Relaxed surfaces of CrRe2P12B6MgLi2 (Cmc21)

Miller indices refer to the conventional cell with roughly a = 9.6 Å, b = 5.5 Å, c = 24.1 Å. A slab's termination, or an adsorbate's site, needn't be the most stable one. Unless it was free, the lattice is the bulk crystal's, which may come from another functional.

A (001) slab (24 B, 4 Cr, 8 Li, 4 Mg, 48 P and 8 Re atoms), relaxed in r2SCAN with the first 66 atoms held:
96
Lattice="5.5449 0 0 0 9.6074 0 0 0 38.7894" pbc="T T F"
P 0.042 0 12.213
P 2.739 1.554 12.209
P 5.511 3.249 12.209
P 2.814 4.804 12.213
P 5.511 6.358 12.209
P 2.739 8.053 12.209
B 5.538 0 14.16
B 2.762 1.599 14.158
B 5.535 3.205 14.158
B 2.766 4.804 14.16
B 5.535 6.403 14.158
B 2.762 8.008 14.158
P 1.839 0 14.809
P 4.612 1.602 14.814
P 1.84 3.202 14.814
P 4.612 4.804 14.809
P 1.84 6.406 14.814
P 4.612 8.006 14.814
B 1.84 0 16.749
B 4.613 4.804 16.749
B 4.612 1.601 16.787
B 1.839 3.203 16.787
B 1.839 6.405 16.787
B 4.612 8.007 16.787
P 3.678 0 17.467
P 0.92 1.593 17.467
P 3.693 3.21 17.467
P 0.906 4.804 17.467
P 3.693 6.397 17.467
P 0.92 8.014 17.467
Mg 1.827 0 19.429
Li 4.612 1.602 19.361
Li 1.839 3.202 19.361
Mg 4.599 4.804 19.429
Li 1.839 6.405 19.361
Li 4.612 8.006 19.361
P 5.484 0 21.351
P 2.818 1.536 21.362
P 0.046 3.268 21.362
P 2.711 4.804 21.351
P 0.046 6.34 21.362
P 2.818 8.071 21.362
Cr 3.711 0 22.883
Re 0.93 1.601 22.855
Re 3.702 3.203 22.855
Cr 0.938 4.804 22.883
Re 3.702 6.404 22.855
Re 0.93 8.007 22.855
P 5.503 0 24.313
P 2.806 1.554 24.31
P 0.033 3.249 24.31
P 2.73 4.804 24.313
P 0.033 6.358 24.31
P 2.806 8.053 24.31
B 0.007 0 26.261
B 2.783 1.599 26.259
B 0.01 3.205 26.259
B 2.779 4.804 26.261
B 0.01 6.403 26.259
B 2.783 8.008 26.259
P 3.706 0 26.91
P 0.933 1.602 26.915
P 3.705 3.202 26.915
P 0.933 4.804 26.91
P 3.705 6.406 26.915
P 0.933 8.006 26.915
Mg 3.806 0 7.681
Li 3.621 3.177 7.714
Li 3.621 6.431 7.714
P 5.504 3.286 9.235
P 5.504 6.322 9.235
P 0.098 0 9.297
P 2.716 1.557 9.301
P 2.834 4.804 9.27
P 2.716 8.05 9.301
Re 1.824 3.211 10.737
Re 1.824 6.397 10.737
Cr 1.847 0 10.769
Re 4.625 1.611 10.755
Cr 4.612 4.804 10.787
Re 4.625 7.996 10.755
B 0.92 4.804 28.828
B 3.717 0 28.897
B 0.907 1.588 28.863
B 3.726 3.186 28.904
B 3.726 6.421 28.904
B 0.907 8.019 28.863
P 1.861 3.198 29.508
P 4.615 4.804 29.534
P 1.861 6.409 29.508
P 1.869 0 29.567
P 4.619 1.592 29.611
P 4.619 8.015 29.611
Li 0.923 1.571 31.153
Mg 0.89 4.804 31.23
Li 0.923 8.036 31.153

A (110) slab (36 B, 6 Cr, 12 Li, 6 Mg, 72 P and 12 Re atoms), relaxed in r2SCAN:
144
Lattice="5.5464 0 0 0 24.2017 0 0 0 29.0334" pbc="T T F"
P 2.075 22.884 7.097
P 4.649 4.073 7.225
P 0.919 6.763 7.281
Li 4.848 8.59 7.417
P 2.827 1.394 7.5
B 4.821 5.931 7.71
B 3.046 3.253 7.845
P 0.416 22.128 8.347
Re 4.219 23.841 8.487
P 3.671 16.149 8.634
P 0.062 10.641 8.676
P 1.915 18.856 8.693
P 5.476 13.56 8.801
Mg 3.536 20.858 8.791
B 1.806 6.11 8.945
P 3.644 6.82 8.941
Li 1.755 8.598 8.885
Re 1.474 0.069 8.966
B 5.489 3.537 8.969
P 1.803 4.146 8.985
P 5.384 1.612 9.101
B 3.534 17.98 9.141
B 5.309 15.388 9.217
Cr 3.978 11.913 9.439
Re 1.107 12.113 10.321
P 2.84 13.648 10.374
B 2.809 15.585 10.38
P 0.97 16.235 10.411
B 0.987 18.209 10.391
P 4.692 18.897 10.36
Li 1.002 20.694 10.353
P 2.913 22.857 10.354
P 2.726 1.533 10.541
Mg 4.703 8.815 10.527
B 2.726 3.501 10.603
P 4.576 4.173 10.592
B 4.597 6.123 10.591
P 0.897 6.788 10.573
P 2.709 10.421 10.568
Cr 4.671 0.227 10.741
P 0.046 13.486 12.024
B 0.027 15.513 12.015
P 3.735 16.219 12.001
B 3.736 18.208 12.013
P 1.882 18.876 12.017
Li 3.728 20.774 11.994
Re 1.814 0.106 12.139
P 0.044 10.8 12.09
Re 3.562 12.135 12.097
P 5.509 22.775 12.086
P 5.539 1.639 12.218
B 5.52 3.567 12.214
P 1.824 4.182 12.204
B 1.826 6.146 12.196
P 3.681 6.837 12.191
Li 1.825 8.654 12.216
B 2.797 15.598 13.624
P 0.944 16.214 13.613
B 0.953 18.163 13.616
P 4.669 18.902 13.611
Mg 0.96 20.835 13.62
Cr 0.947 12.186 13.747
P 2.716 13.652 13.679
Re 4.597 0.093 13.754
P 2.717 1.548 13.797
B 2.741 3.5 13.799
P 4.585 4.175 13.818
B 4.583 6.138 13.81
P 0.896 6.789 13.821
Li 4.592 8.726 13.778
P 2.684 10.647 13.758
P 2.734 22.777 13.756
P 0.049 13.649 15.236
B 0.025 15.601 15.234
P 3.727 16.276 15.215
B 3.73 18.239 15.224
P 1.87 18.89 15.213
Cr 1.819 0.085 15.286
P 0.032 10.676 15.277
Re 3.716 12.194 15.28
Li 3.721 20.827 15.255
P 0.082 22.747 15.275
P 0.05 1.551 15.354
B 5.515 3.497 15.41
P 1.822 4.113 15.421
B 1.813 6.062 15.417
P 3.644 6.801 15.422
Mg 1.806 8.735 15.413
P 2.773 13.74 16.815
B 2.792 15.667 16.82
P 0.942 16.283 16.829
B 0.939 18.247 16.837
P 4.632 18.938 16.842
Li 0.941 20.755 16.818
Re 4.75 0.035 16.936
P 2.803 10.675 16.947
Re 0.952 12.207 16.895
P 2.722 22.901 16.944
P 2.719 1.385 17.01
B 2.739 3.412 17.018
P 4.578 4.118 17.032
B 4.576 6.107 17.02
P 0.884 6.775 17.016
Li 4.584 8.674 17.04
Cr 3.642 12.328 18.292
B 0.04 15.602 18.431
P 3.737 16.274 18.442
B 3.716 18.223 18.442
P 0.04 13.634 18.492
P 1.868 18.889 18.461
Mg 3.609 20.916 18.507
P 0.057 22.522 18.465
P 1.796 4.134 18.622
B 1.778 6.108 18.643
Re 1.659 0.012 18.712
P 5.472 1.547 18.659
B 5.503 3.485 18.654
P 3.62 6.797 18.674
Li 1.764 8.593 18.68
P 5.399 10.756 18.679
Cr 4.334 24.014 19.594
B 3.004 3.287 19.817
B 4.779 5.879 19.892
P 2.928 13.712 19.932
P 0.963 16.246 20.049
Re 1.292 12.17 20.068
B 2.823 15.638 20.064
B 0.96 18.211 20.089
P 4.668 18.921 20.092
Li 1.011 20.698 20.148
P 2.836 1.459 20.232
Mg 4.776 8.757 20.242
P 0.851 6.755 20.341
P 4.641 4.049 20.399
P 2.703 22.742 20.357
Re 4.093 11.74 20.547
P 2.35 10.027 20.686
B 5.266 15.354 21.188
B 3.491 18.032 21.324
P 5.485 13.495 21.534
Li 3.464 20.691 21.616
P 3.664 16.173 21.809
P 1.846 18.864 21.752
P 0.691 10.783 21.936

A (001) slab (12 B, 2 Cr, 4 Li, 2 Mg, 24 P and 4 Re atoms), relaxed in r2SCAN with the first 30 atoms held:
48
Lattice="5.5449 0 0 -2.7724 4.8037 0 0 0 36.7989" pbc="T T F"
B 5.538 0 12.169
B 2.762 1.599 12.168
B -0.01 3.205 12.168
P 1.839 0 12.819
P 4.612 1.602 12.823
P 1.84 3.202 12.823
B 1.84 0 14.758
B 4.612 1.601 14.796
B 1.839 3.203 14.796
P 3.678 0 15.476
P 0.92 1.593 15.476
P -1.852 3.21 15.476
Mg 1.827 0 17.438
Li 4.612 1.602 17.37
Li 1.839 3.202 17.37
P 5.484 0 19.361
P 2.818 1.536 19.371
P 0.046 3.268 19.371
Cr 3.711 0 20.892
Re 0.93 1.601 20.865
Re -1.843 3.203 20.865
P 5.503 0 22.323
P 2.806 1.554 22.32
P 0.033 3.249 22.32
B 0.007 0 24.27
B 2.783 1.599 24.268
B 0.01 3.205 24.268
P 3.706 0 24.92
P 0.933 1.602 24.924
P -1.84 3.202 24.924
P 0.083 0 7.305
P 2.717 1.521 7.307
P -0.056 3.282 7.307
Re 4.612 1.6 8.734
Re 1.839 3.203 8.734
Cr 1.839 0 8.809
P 0.038 0 10.218
P 2.739 1.56 10.217
P -0.033 3.244 10.217
B 3.707 0 26.884
B 0.935 1.601 26.89
B -1.837 3.202 26.89
P 1.861 0 27.575
P -0.914 1.6 27.574
P 1.859 3.204 27.574
Li 0.935 1.601 29.383
Li -1.837 3.202 29.383
Mg 3.708 0 29.762

A (100) slab (36 B, 6 Cr, 12 Li, 6 Mg, 72 P and 12 Re atoms), relaxed in r2SCAN with the first 64 atoms held:
144
Lattice="5.5449 0 0 0 24.2017 0 0 0 28.9128" pbc="T T F"
Re 3.702 0.044 11.999
P 0.033 1.499 12.045
B 0.01 3.447 12.001
P 3.705 4.103 11.998
B 3.705 6.076 11.999
P 1.852 6.756 12.006
Li 3.706 8.65 11.998
Re 1.843 12.145 11.999
P 5.511 13.599 12.045
B 5.535 15.548 12.001
P 1.84 16.204 11.998
B 1.839 18.177 11.999
P 3.693 18.857 12.006
Li 1.839 20.751 11.998
P 5.499 10.651 12.064
P 0.046 22.752 12.064
Cr 0.938 0.071 13.6
P 2.73 1.502 13.6
B 2.779 3.449 13.6
P 0.933 4.099 13.6
B 0.932 6.038 13.6
P 4.639 6.756 13.6
Mg 0.945 8.718 13.6
P 2.834 10.641 13.6
Cr 4.606 12.172 13.6
P 2.814 13.603 13.6
B 2.766 15.55 13.6
P 4.612 16.199 13.6
B 4.613 18.139 13.6
P 0.906 18.857 13.6
Mg 4.599 20.819 13.6
P 2.711 22.742 13.6
P 5.499 10.651 15.136
P 0.046 22.752 15.136
Re 3.702 0.044 15.2
P 0.033 1.499 15.154
B 0.01 3.447 15.199
P 3.705 4.103 15.202
B 3.705 6.076 15.201
P 1.852 6.756 15.193
Li 3.706 8.65 15.201
Re 1.843 12.145 15.2
P 5.511 13.599 15.154
B 5.535 15.548 15.199
P 1.84 16.204 15.202
B 1.839 18.177 15.201
P 3.693 18.857 15.193
Li 1.839 20.751 15.201
Re 0.93 0.044 16.803
P 2.806 1.499 16.849
B 2.783 3.447 16.804
P 0.933 4.103 16.802
B 0.933 6.076 16.803
P 4.625 6.756 16.81
Li 0.933 8.65 16.802
Re 4.615 12.145 16.803
P 2.739 13.599 16.849
B 2.762 15.548 16.804
P 4.612 16.204 16.802
B 4.612 18.177 16.803
P 0.92 18.857 16.81
Li 4.612 20.751 16.802
P 2.727 10.651 16.867
P 2.818 22.752 16.867
P 1.607 0.001 7.986
P 3.938 12.102 7.986
P 3.646 4.032 8.628
P 5.516 10.665 8.58
P 1.899 16.132 8.628
P 0.029 22.766 8.58
P 1.901 6.783 8.666
P 3.644 18.883 8.666
P 5.395 1.41 8.758
P 0.15 13.511 8.758
Mg 3.639 8.733 8.913
Mg 1.906 20.834 8.913
Cr 1.934 12.026 9.027
Cr 3.611 24.127 9.027
B 5.322 3.284 9.134
B 3.514 5.88 9.119
B 0.223 15.385 9.134
B 2.031 17.981 9.119
P 4.684 6.763 10.349
Li 0.987 8.602 10.3
P 0.861 18.864 10.349
Li 4.558 20.703 10.3
Re 0.996 0.019 10.423
P 2.833 1.526 10.361
B 2.787 3.461 10.377
P 0.956 4.121 10.377
B 0.98 6.091 10.362
Re 4.549 12.12 10.423
P 2.712 13.627 10.361
B 2.758 15.562 10.377
P 4.589 16.222 10.377
B 4.565 18.192 10.362
P 2.741 10.51 10.484
P 2.804 22.611 10.484
P 5.461 1.561 18.309
P 0.083 13.662 18.309
Cr 3.716 0.056 18.38
B 5.531 3.485 18.384
P 3.684 4.11 18.425
B 3.685 6.06 18.414
P 1.844 6.75 18.423
P 0.081 10.584 18.39
Cr 1.829 12.157 18.38
B 0.014 15.586 18.384
P 1.861 16.21 18.425
B 1.86 18.161 18.414
P 3.701 18.85 18.423
P 5.464 22.685 18.39
Mg 3.683 8.73 18.459
Mg 1.862 20.831 18.459
Re 0.685 0.109 19.887
Re 4.86 12.21 19.887
P 2.744 1.464 19.985
B 2.779 3.429 20.036
P 0.929 4.08 20.015
B 0.944 6.055 20.042
P 2.801 13.565 19.985
B 2.766 15.53 20.036
P 4.616 16.181 20.015
B 4.601 18.156 20.042
P 4.66 6.767 20.05
Li 1.036 8.673 20.091
P 0.885 18.867 20.05
Li 4.509 20.774 20.091
P 2.891 10.661 20.169
P 2.654 22.761 20.169
Re 4.19 0.105 21.159
Re 1.355 12.205 21.159
B 3.452 5.905 21.269
B 2.093 18.006 21.269
B 5.336 3.314 21.359
B 0.209 15.415 21.359
Li 3.482 8.531 21.512
Li 2.063 20.632 21.512
P 1.812 6.75 21.699
P 3.733 18.851 21.699
P 3.606 4.043 21.783
P 1.939 16.143 21.783
P 0.046 1.623 22.154
P 5.499 13.724 22.154

A (113) slab (36 B, 6 Cr, 12 Li, 6 Mg, 72 P and 12 Re atoms), relaxed in r2SCAN with the first 52 atoms held:
144
Lattice="5.5464 0 0 -2.7688 28.1655 0 0 0 26.6628" pbc="T T F"
P 2.793 9.213 11.15
B 1.85 0.304 11.402
Mg 4.63 3.387 11.387
B 0.004 25.391 11.434
P -0.031 19.568 11.621
P 3.703 0.892 11.742
Cr 3.688 7.19 11.752
P 2.831 22.9 11.809
P 1.854 25.955 11.768
Mg 0.913 17.079 12.043
B 2.768 10.908 12.109
B 3.692 13.985 12.076
P 2.804 5.095 12.298
P 0.918 11.471 12.443
P 1.839 14.573 12.417
Re 1.851 20.831 12.44
P -0.059 8.413 12.487
Li 1.851 2.516 12.718
B 2.781 24.573 12.808
B 1.855 27.651 12.777
P 0.93 0.065 13.132
Re 0.919 6.343 13.12
P 2.739 18.695 13.109
P -0.919 25.132 13.141
P -0.021 22.105 13.15
Li 3.692 16.197 13.392
B -0.009 10.089 13.483
B 0.919 13.166 13.452
P 0.028 4.203 13.775
P 2.795 7.618 13.823
P 3.691 10.648 13.815
P -0.935 13.746 13.807
Re -0.922 20.012 13.815
Li 4.623 1.697 14.094
B -0.92 26.8 14.133
B 0.003 23.756 14.183
P 0.078 17.909 14.429
Re 3.692 5.525 14.495
P 1.854 24.318 14.519
P 0.92 27.416 14.5
P 2.749 21.238 14.601
B 3.692 12.315 14.808
Li 0.918 15.378 14.768
B 2.768 9.271 14.856
P 2.691 3.424 15.105
P 0.918 9.833 15.193
P 1.852 12.931 15.175
Cr 1.855 19.213 15.212
P 0.018 6.757 15.276
Mg 1.856 0.931 15.513
B 1.853 26.013 15.528
B 2.776 22.934 15.561
P 1.939 0.193 7.498
P 1.042 3.282 7.468
P 2.803 22.084 7.534
B 0.1 0.408 7.714
B 5.147 2.07 7.666
Mg 1.6 5.698 7.652
P 0.01 7.558 7.879
P 0.522 25.104 7.854
Mg -1.753 19.587 8.005
P 3.691 14.045 8.197
P -1.005 17.106 8.179
P 2.874 10.872 8.291
B 0.431 15.872 8.346
B -0.017 14.199 8.371
Re -0.924 23.351 8.455
B 1.95 1.891 8.592
Cr 1.62 9.065 8.557
B 0.053 26.95 8.629
Li 4.66 4.877 8.746
P 3.761 2.532 8.943
P -0.039 21.197 8.895
P 2.621 24.637 8.9
Re 4.018 8.986 8.963
P 1.859 27.619 9.018
B 2.874 12.604 9.267
B 3.627 15.709 9.286
Li 0.773 18.609 9.381
P 2.803 6.936 9.484
P 1 13.168 9.627
P 1.801 16.287 9.658
Re 1.788 22.464 9.673
P 0.173 10.192 9.794
B 2.778 26.223 10.044
B 4.664 1.128 10.053
Li 1.84 4.044 10.068
P 2.819 20.386 10.287
P 0.979 1.719 10.377
Re 0.765 7.912 10.445
P -0.905 26.755 10.353
P -0.048 23.704 10.541
Li 3.708 17.852 10.641
B 0.055 11.83 10.739
B 0.907 14.831 10.711
P -0.119 5.804 11.004
P 3.714 12.307 11.031
P -0.96 15.426 11.064
Cr -0.913 21.664 11.074
P 2.771 17.157 15.751
Cr 0.87 4.739 15.873
P -0.92 23.479 15.855
P -1.83 26.572 15.915
P 0.032 20.412 15.97
B -0.007 8.461 16.212
B 0.889 11.536 16.204
P 0.037 2.584 16.309
Mg 3.623 14.682 16.279
P 3.689 8.994 16.527
P -0.974 12.098 16.59
Re -0.823 18.308 16.598
P 2.742 5.869 16.674
Li 4.564 0.109 16.88
B -0.068 22.107 16.932
B -0.871 25.115 16.9
P 0.209 15.996 17.007
Re 3.749 3.786 17.271
P 2.823 19.548 17.334
P 1.754 22.608 17.28
P 0.975 25.767 17.305
B 2.839 7.618 17.606
B 3.638 10.641 17.567
Li 0.957 13.668 17.596
P 1.021 8.176 17.937
Re 1.851 17.39 17.93
B 2.094 24.345 17.922
P -0.054 5.236 17.958
P 1.804 11.302 17.973
B 2.989 21.343 17.977
P 2.688 1.65 18.072
Li -0.755 27.265 18.288
Re 0.844 3.149 18.431
B -0.239 6.968 18.642
B 0.673 9.905 18.594
Cr -1.019 16.834 18.592
P -1.729 24.476 18.636
P -1.055 22.229 18.69
P 0.112 18.733 18.917
P 2.758 15.503 18.977
Li 3.382 12.93 19.067
P 4.493 10.043 19.309
P 4.348 2.53 19.403
P 3.806 7.805 19.379
P 2.718 4.106 19.542
